Relaxed structures: amorphous Zr46Si34Hf20 oxide

A learned potential made each cell by melting and quenching, and DFT then relaxed it at 0 K.

A cell of the glass, with its volume free (Hf7O66Si11Zr15), relaxed in r2SCAN+rVV10:
99
Lattice="10.67 0 0 0 10.67 0 0 0 10.67" pbc="T T T"
O 7.601 2.194 0.213
O 10.056 5.624 0.246
Si 8.31 9.517 0.245
O 1.551 8.954 0.367
Zr 1.371 5.232 0.63
O 7.353 8.181 0.646
Hf 4.84 5.875 0.784
Zr 8.209 6.147 0.76
O 4.272 7.843 0.929
O 9.971 2.478 1.082
O 3.08 0.893 1.202
O 5.282 10.063 1.336
Zr 3.177 9.58 1.414
O 1.921 3.621 1.55
Zr 6.591 0.871 1.654
O 8.43 10.238 1.69
O 8.305 4.34 1.873
O 6.529 6.05 1.951
O 1.015 6.519 2.124
O 9.101 7.448 2.209
Zr 3.291 2.445 2.334
O 4.42 4.579 2.259
O 5.467 2.352 2.362
Si 9.218 3.092 2.386
O 8.02 2.143 3.007
Zr 6.449 4.245 3.003
Si 10.576 7.339 2.981
Zr 7.459 8.737 3.02
O 0.436 8.836 3.286
O 3.085 9.311 3.436
O 6.791 10.647 3.521
O 10.178 3.469 3.596
O 5.846 7.817 3.588
O 2.008 1.466 3.68
O 3.034 6.184 4.306
O 10.128 6.596 4.339
O 10.311 0.708 4.363
O 7.704 4.967 4.458
Zr 4.188 7.85 4.607
Hf 1.404 9.958 4.588
Zr 8.34 0.897 4.745
O 4.377 1.37 4.749
O 8.513 9.288 4.675
O 5.66 3.688 4.898
Zr 0.77 2.354 4.959
O 3.037 3.581 5.078
O 0.883 4.508 5.126
Hf 9.5 5.022 5.325
Si 2.358 5.105 5.265
Si 4.42 2.842 5.461
O 5.189 9.497 5.515
Si 5.264 0.402 5.742
O 8.788 2.738 5.764
O 6.688 1.12 6.004
O 0.1 8.73 5.989
O 2.597 8.693 5.955
Si 9.157 8.997 6.146
O 1.383 0.654 6.172
O 4.9 7.176 6.556
Zr 6.978 3.479 6.675
O 2.489 5.732 6.766
O 8.321 7.841 6.845
O 9.165 10.524 6.795
O 4.799 2.674 6.994
O 10.58 6.03 6.979
O 4.322 0.334 7.122
O 8.293 5.067 7.13
O 0.603 2.817 7.213
Hf 1.265 7.513 7.223
Zr 4.241 8.962 7.494
O 5.753 5.06 7.578
Zr 0.146 0.625 7.81
Hf 6.835 6.817 7.793
O 6.127 8.747 8.244
Zr 3.936 5.697 8.307
O 3.141 3.652 8.392
O 2.993 7.596 8.383
O 6.889 2.68 8.466
Si 1.588 3.181 8.468
O 0.899 9.506 8.462
Zr 3.962 1.527 8.732
Hf 9.77 5.426 8.76
O 1.904 1.615 8.978
O 0.483 7.174 9.184
O 9.782 1.21 9.43
O 0.867 4.309 9.361
O 8.13 6.497 9.369
O 9.004 3.724 9.471
O 5.41 6.797 9.523
O 4.108 10.066 9.451
Si 0.531 8.682 9.85
Si 6.455 3.014 9.967
O 5.098 2.135 10.241
Hf 5.599 8.889 10.245
O 9.664 9.056 10.224
O 7.148 10.357 10.177
Si 9.185 2.393 10.32
O 3.176 5.51 10.318
O 6.234 4.493 10.553

A cell of the glass, with its volume free (Hf6O64Si11Zr15), relaxed in r2SCAN+rVV10:
96
Lattice="10.7454 0 0 0 10.7454 0 0 0 10.7454" pbc="T T T"
O 8.973 0.215 0.04
O 8.04 8.581 0.05
Si 0.691 3.656 0.086
O 1.221 6.562 0.218
Si 8.696 6.994 0.177
Zr 4.566 0.792 0.349
O 2.368 0.458 0.523
O 2.248 3.825 0.467
Zr 4.693 7.816 0.891
O 5.937 4.253 1.115
Si 8.202 9.928 1.072
Zr 0.34 0.385 1.234
O 10.482 4.315 1.222
O 3.839 5.908 1.27
O 2.945 8.312 1.591
O 9.153 6.896 1.693
O 6.808 10.152 1.823
O 5.4 1.555 1.999
Zr 1.943 6.25 2.036
O 9.375 9.69 2.167
O 5.96 7.492 2.436
O 9.983 1.578 2.539
O 0.78 7.834 2.772
Hf 5.751 3.371 2.9
Zr 10.178 3.603 3.026
O 1.168 10.611 3.067
O 1.4 4.638 3.185
O 7.928 3.294 3.31
Zr 9.663 7.971 3.351
Hf 2.465 9.045 3.446
O 3.902 3.202 3.496
O 4.213 10.059 3.507
Zr 5.974 0.058 3.597
Si 6.39 6.838 3.833
O 2.915 7.041 3.828
O 6.039 5.224 3.976
O 7.906 7.266 4.295
Hf 10.459 0.716 4.372
O 0.653 2.539 4.43
O 9.655 4.93 4.42
O 6.248 1.967 4.526
Zr 2.381 3.608 4.688
Si 7.716 2.671 4.819
O 9.898 9.546 4.767
O 6.907 9.815 5.049
O 8.862 1.652 5.214
O 10.579 7.183 5.166
O 5.645 7.32 5.23
O 3.65 5.109 5.328
O 2.132 8.8 5.467
Si 10.469 5.624 5.601
O 1.239 5.081 5.816
Zr 2.569 6.762 5.804
O 7.447 3.917 5.88
O 0.818 0.278 6.098
Hf 5.48 5.27 6.078
Zr 7.233 8.348 6.312
Hf 0.281 8.903 6.384
O 2.441 2.355 6.599
O 4.906 3.658 7.027
O 9.652 5.388 6.982
Si 8.173 4.734 7.154
O 7.143 6.019 7.17
O 4.234 6.752 7.208
Si 1.367 1.267 7.285
O 1.104 7.165 7.318
O 9.097 8.614 7.252
O 5.691 0.906 7.367
Zr 4.201 2.098 7.853
O 6.544 9.244 7.97
O 0.078 1.814 8.062
O 8.339 3.578 8.231
O 2.518 0.551 8.284
O 0.507 9.618 8.292
Si 6.637 0.074 8.395
O 8.277 0.405 8.374
Si 3.801 6.816 8.759
O 2.927 5.428 9.029
Hf 0.81 6.228 9.13
O 2.727 7.969 9.093
Zr 9.487 9.375 9.157
Zr 9.199 2.134 9.302
O 0.268 4.338 9.408
O 5.846 4.258 9.44
O 9.731 7.231 9.642
Zr 2.18 9.796 9.756
O 6.159 0.51 9.88
O 4.072 2.373 9.878
O 4.971 6.793 9.864
Zr 4.096 4.501 10.536
O 7.716 5.783 10.545
Si 7.01 4.299 10.558
O 4.264 9.595 10.557
O 0.15 2.095 10.712
O 8.056 3.087 10.716
O 0.365 9.552 10.684

A cell of the glass, with its volume free (Hf7O66Si11Zr15), relaxed in r2SCAN+rVV10:
99
Lattice="10.6797 0 0 0 10.6797 0 0 0 10.6797" pbc="T T T"
Hf 5.063 2.388 0.289
O 9.181 9.405 0.497
O 9.858 1.546 0.603
O 5.422 4.688 0.557
Hf 1.867 2.397 0.692
O 7.02 7.032 0.714
Hf 1.244 7.265 0.743
O 6.984 2.672 0.865
O 9.947 6.887 0.858
O 5.861 0.205 1.146
O 8.69 4.467 1.286
Zr 2.777 9.96 1.342
O 3.603 1.398 1.389
O 3.132 3.962 1.634
Zr 4.059 5.76 1.598
O 0.954 8.983 1.745
Zr 9.978 10.347 1.997
O 3.355 7.728 2.062
O 1.216 0.718 2.188
O 1.235 5.823 2.206
Si 6.874 7.342 2.294
O 7.993 0.495 2.411
Zr 8.351 2.678 2.399
O 0.877 3.169 2.44
Hf 9.936 5.564 2.457
Si 6.54 10.533 2.592
O 6.49 8.875 2.713
O 5.792 6.32 2.899
O 8.299 7.008 3.038
Si 0.741 1.788 3.334
O 3.329 9.916 3.323
O 9.879 1.451 3.519
O 9.524 9.282 3.645
Zr 2.405 4.052 3.675
O 9.463 4.065 3.712
O 3.685 5.62 3.665
O 5.73 0.563 3.76
O 7.029 3.268 3.78
O 4.224 3.098 4.094
Hf 3.747 7.963 4.149
O 10.265 6.808 4.288
Si 9.022 7.928 4.26
O 1.939 1.967 4.389
Zr 3.927 0.972 4.519
Zr 5.571 4.646 4.503
O 2.021 7.645 4.92
O 1.338 5.07 5.071
Si 0.881 6.58 5.303
O 7.346 5.249 5.442
Zr 8.621 3.535 5.525
O 4.281 9.498 5.534
O 4.91 6.584 5.617
O 8.165 7.945 5.595
O 10.235 2.482 6.175
O 4.226 1.465 6.387
O 7.297 2.412 6.521
O 5.006 4.209 6.52
O 9.302 0.071 6.677
O 0.128 7 6.721
O 1.269 0.404 6.809
Si 10.508 1.119 6.938
O 9.309 4.804 7.016
Si 5.03 5.789 7.048
Zr 8.07 6.404 7.022
Si 4.763 9.671 7.068
O 6.146 10.584 7.148
Zr 5.713 2.126 7.549
O 1.35 4.388 7.808
O 2.194 8.144 7.781
O 5.17 8.256 7.766
Hf 7.94 10 7.839
O 6.383 5.931 7.945
O 3.827 5.998 8.128
Si 0.676 7.704 8.092
O 8.412 8.081 8.185
O 3.639 10.116 8.182
O 10.615 1.394 8.648
O 10.673 9.077 8.609
Zr 1.661 10.342 8.651
Zr 10.314 4.633 8.828
Hf 3.705 7.919 9.121
O 8.176 0.776 9.16
O 6.016 3.341 9.177
Zr 2.655 4.61 9.178
O 0.603 6.578 9.289
O 8.609 5.814 9.357
O 5.374 0.906 9.549
O 8.936 3.239 9.486
Si 9.367 1.674 9.735
O 6.934 9.323 9.731
O 3.356 2.882 9.845
Zr 8.507 7.844 10.233
O 2.154 8.745 10.244
O 0.988 3.998 10.345
Zr 7.278 4.476 10.347
Si 5.741 10.196 10.344
O 1.847 0.587 10.418
O 3.033 6.303 10.509
O 4.506 9.176 10.628

A cell of the glass, with its volume free (Hf6O66Si12Zr15), relaxed in r2SCAN+rVV10:
99
Lattice="11.1744 0 0 0 11.1744 0 0 0 11.1744" pbc="T T T"
Zr 8.295 4.642 0.07
Hf 10.149 7.66 0.201
O 3.717 4.172 0.295
O 5.785 8.549 0.354
O 2.22 11.087 0.467
Si 5.663 1.275 0.619
Si 1.969 9.507 0.635
O 4.201 6.582 0.874
O 6.098 10.899 0.87
O 6.915 2.264 1.015
O 10.081 0.27 1.344
Si 0.951 4.089 1.306
O 9.161 6.21 1.268
O 1.429 2.554 1.402
O 4.467 1.848 1.484
Si 3.59 5.214 1.53
Hf 2.708 1.182 1.932
O 7.313 4.594 1.966
O 2.011 5.175 1.983
O 10.272 8.492 1.992
O 10.726 4.146 2.131
O 1.759 9.192 2.244
Zr 5.585 9.38 2.35
Si 7.131 3.047 2.462
Zr 10.814 10.225 2.651
O 6.325 7.373 2.755
O 4.049 10.781 2.82
O 8.616 2.593 2.921
O 4.36 5.11 2.994
Hf 8.091 6.397 2.994
O 1.346 0.265 3.378
Si 9.888 3.509 3.36
O 7.127 9.872 3.422
O 6.02 2.888 3.598
O 2.893 2.461 3.683
O 4.171 8.373 3.721
Zr 2.743 9.803 4.002
O 9.268 4.853 4.095
O 8.657 7.828 4.232
O 9.645 10.298 4.228
O 10.767 2.511 4.251
Hf 5.143 6.679 4.366
Hf 4.37 3.528 4.47
Si 8.316 9.402 4.47
O 6.89 5.687 4.609
Zr 1.344 1.867 4.856
O 1.485 8.913 5.332
O 1.618 3.767 5.649
O 4.232 5.258 5.613
O 2.576 0.292 5.653
O 4.423 2.181 5.963
Zr 8.272 4.99 5.965
O 7.732 9.608 5.968
O 4.953 10.582 6.009
O 5.351 7.641 6.216
Si 4.018 0.666 6.344
O 7.445 3.359 6.479
O 10.268 4.339 6.717
Si 0.564 3.634 6.87
Si 1.506 8.493 6.861
O 0.607 1.95 6.977
Hf 6.15 9.267 6.995
O 0.394 7.377 7.298
O 6.305 5.529 7.437
O 8.8 6.353 7.387
O 2.909 7.792 7.381
Zr 4.229 6.108 7.635
O 6.129 1.42 7.914
O 3.674 0.613 7.993
Zr 6.172 3.429 8.018
O 1.43 9.658 8.062
O 0.99 4.419 8.226
O 4.228 4.137 8.332
Zr 10.607 5.923 8.288
Zr 1.338 0.691 8.48
O 7.245 8.478 8.578
Si 5.113 0.623 8.84
Zr 7.325 6.482 8.911
O 5.534 10.235 8.876
O 2.782 6.093 9.231
O 5.158 7.017 9.374
O 10.899 0.587 9.48
O 2.146 2.126 9.466
O 7.238 4.169 9.499
Zr 1.939 7.909 9.469
Zr 2.549 4.056 9.799
O 9.168 6.008 9.874
O 0.273 6.896 9.897
O 7.914 0.35 10.125
O 5.096 1.376 10.258
Zr 7.087 9.761 10.323
Zr 9.575 1.131 10.834
O 8.723 8.795 10.776
O 0.897 4.488 10.927
O 3.081 8.702 10.923
O 9.441 3.087 10.97
O 6.765 6.222 11.007
Si 5.363 7.047 11.027
O 0.634 9.018 11.016

A cell of the glass, with its volume free (Hf7O68Si11Zr16), relaxed in r2SCAN+rVV10:
102
Lattice="10.8082 0 0 0 10.8082 0 0 0 10.8082" pbc="T T T"
O 10.104 7.999 0.081
O 7.281 9.795 0.097
O 0.994 10.228 0.1
Zr 0.746 1.506 0.283
Hf 3.558 4.162 0.252
O 9.922 4.992 0.443
Zr 0.806 6.311 0.541
O 9.435 0.558 0.62
O 2.517 2.502 0.775
O 4.087 8.427 0.899
Zr 6.653 3.126 1.24
O 2.986 5.866 1.282
Zr 8.847 9.147 1.263
O 5.278 0.195 1.487
O 5.531 6.445 1.651
Si 4.033 7.051 1.733
O 10.545 2.664 1.794
O 4.722 3.105 1.765
O 7.645 4.947 1.83
O 1.368 7.733 1.943
O 7.98 7.558 1.96
O 1.468 0.867 2.123
Hf 3.588 1.388 2.205
Si 6.983 6.363 2.322
Hf 9.571 4.239 2.422
Zr 1.457 9.677 2.39
O 0.273 5.622 2.537
O 10.219 9.828 2.649
O 8.106 2.63 2.702
O 7.717 10.715 2.688
Zr 9.475 1.063 2.797
Si 6.096 10.691 2.902
O 3.31 10.303 3.103
O 3.627 7.155 3.332
O 5.762 9.197 3.391
O 5.418 1.134 3.747
Zr 1.504 6.599 3.816
O 3.112 2.273 3.935
O 6.904 6.23 3.906
O 1.837 8.764 4.335
O 10.645 1.352 4.363
O 10.246 3.998 4.407
Zr 4.102 8.838 4.456
O 2.235 4.809 4.594
Zr 1.31 2.52 4.897
O 4.889 4.917 4.972
Si 6.005 6.096 5.234
O 0.447 6.821 5.441
Hf 4.238 1.424 5.52
O 5.365 7.546 5.599
O 2.177 0.747 5.747
Si 3.451 4.721 5.706
O 4.939 10.357 5.734
Si 9.824 3.968 5.983
O 10.394 9.64 6
O 7.965 0.449 6.101
O 8.476 3.094 6.077
Zr 1.529 9.652 6.202
O 3.163 3.23 6.352
O 7.02 5.64 6.36
O 5.936 2.174 6.471
Si 7.553 1.909 6.642
O 9.651 5.444 6.634
O 3.365 8.612 6.555
O 0.353 3.24 6.678
O 3.368 5.857 6.831
Si 0.098 6.636 7.038
Zr 8.795 9.699 7.056
O 7.334 8.333 7.161
Zr 5.441 9.14 7.278
O 1.13 7.98 7.523
O 3.93 1.041 7.73
Hf 8 6.356 7.849
O 1.026 5.589 7.943
O 9.7 7.551 7.865
O 5.816 4.281 8.21
Hf 2.948 7.19 8.246
O 7.655 1.925 8.269
O 1.896 10.12 8.291
Zr 5.379 2.388 8.607
Hf 1.552 3.688 8.55
O 6.227 10.448 8.678
Si 2.811 0.549 8.818
O 4.419 8.508 8.914
O 9.435 10.291 8.864
O 8.687 4.858 8.962
O 1.631 1.629 9.124
O 3.564 3.269 9.198
O 6.569 6.634 9.24
Si 5.564 5.393 9.362
Zr 0.373 8.979 9.423
O 4.015 5.877 9.518
O 10.604 3.038 9.588
Zr 7.967 0.751 9.945
O 1.708 7.51 9.925
Si 9.36 3.978 10.079
O 3.665 0.228 10.16
O 1.661 4.687 10.314
O 6.167 1.743 10.427
Zr 5.167 9.732 10.527
O 5.672 4.448 10.713
O 8.326 2.918 10.756

A cell of the glass, with its volume free (Hf7O66Si11Zr15), relaxed in r2SCAN+rVV10:
99
Lattice="10.8223 0 0 0 10.8223 0 0 0 10.8223" pbc="T T T"
Zr 9.346 10.194 0.051
O 5.258 1.529 0.166
O 3.766 9.862 0.18
O 1.566 1.074 0.331
O 9.001 8.178 0.316
Zr 3.117 7.856 0.39
O 3.234 5.65 0.526
O 6.294 8.319 0.55
Si 1.772 2.611 0.689
Hf 1.176 5.404 0.73
Zr 5.849 10.442 0.698
O 7.74 5.869 0.819
Si 7.656 4.231 1.011
O 1.229 7.452 1.25
O 3.141 2.918 1.422
O 0.622 3.434 1.577
O 10.152 10.677 1.75
O 6.352 3.822 1.911
Zr 7.859 7.746 1.946
O 8.799 3.746 2.131
O 4.115 8.062 2.109
Hf 4.722 2.439 2.442
O 5.617 0.589 2.465
O 7.562 9.691 2.452
Si 10.326 3.819 2.726
O 10.644 5.45 2.887
O 2.389 5.77 3.037
O 9.751 8.005 3.132
Hf 1.098 7.291 3.254
O 7.581 6.354 3.515
O 4.63 4.237 3.573
Hf 9.705 10.194 3.583
O 3.4 1.574 3.738
Si 4.255 8.198 3.702
O 10.671 2.786 3.882
Zr 6.901 4.377 3.915
Si 3.618 5.39 4.038
Hf 6.684 0.06 4.119
O 2.631 8.385 4.128
O 6.305 2.329 4.244
O 5.256 9.311 4.234
O 8.637 0.942 4.265
O 4.574 6.702 4.323
O 0.681 10.503 4.365
Zr 9.385 6.374 4.645
O 8.834 4.415 4.785
O 8.123 9.386 4.929
Zr 2.117 0.992 5.036
O 0.388 7.159 5.103
O 2.863 4.994 5.409
Hf 9.648 2.497 5.623
O 6.305 4.576 5.828
O 5.961 0.417 6.032
O 1.421 2.72 6.009
Zr 2.046 8.564 6.168
O 3.076 10.527 6.157
Hf 5.91 2.46 6.298
O 8.497 7.155 6.287
O 3.948 2.771 6.397
Si 2.664 3.745 6.393
Si 7.972 8.726 6.391
O 7.904 2.477 6.596
O 6.427 8.402 6.774
O 10.228 0.987 6.862
O 3.828 8.351 7.08
O 0.56 9.485 7.066
Zr 6.576 6.147 7.242
O 10.056 3.664 7.252
Zr 4.907 9.922 7.274
O 1.662 7.07 7.399
O 8.746 9.648 7.476
Si 10.209 10.393 7.654
O 2.225 4.297 7.846
O 4.954 5.494 7.961
O 1.716 1.194 8.322
O 8.066 5.142 8.265
O 6.252 2.219 8.407
Zr 0.678 2.834 8.418
Zr 8.333 3.114 8.576
O 4.177 0.675 8.745
Si 1.047 7.484 8.8
O 10.268 7.502 8.853
O 7.023 7.197 9.082
O 5.72 9.51 9.176
Zr 3.513 5.149 9.324
O 10.485 10.484 9.261
Si 4.992 1.956 9.436
O 9.896 2.348 9.497
O 4.2 3.334 9.553
O 1.81 8.769 9.567
O 1.668 6.306 9.743
Zr 2.331 10.771 9.689
Zr 8.903 6.426 9.802
O 4.464 7.226 9.802
Si 5.872 8.037 9.809
O 1.622 3.647 10.239
O 7.625 3.53 10.431
O 7.587 0.11 10.679
O 10.22 5.3 10.679
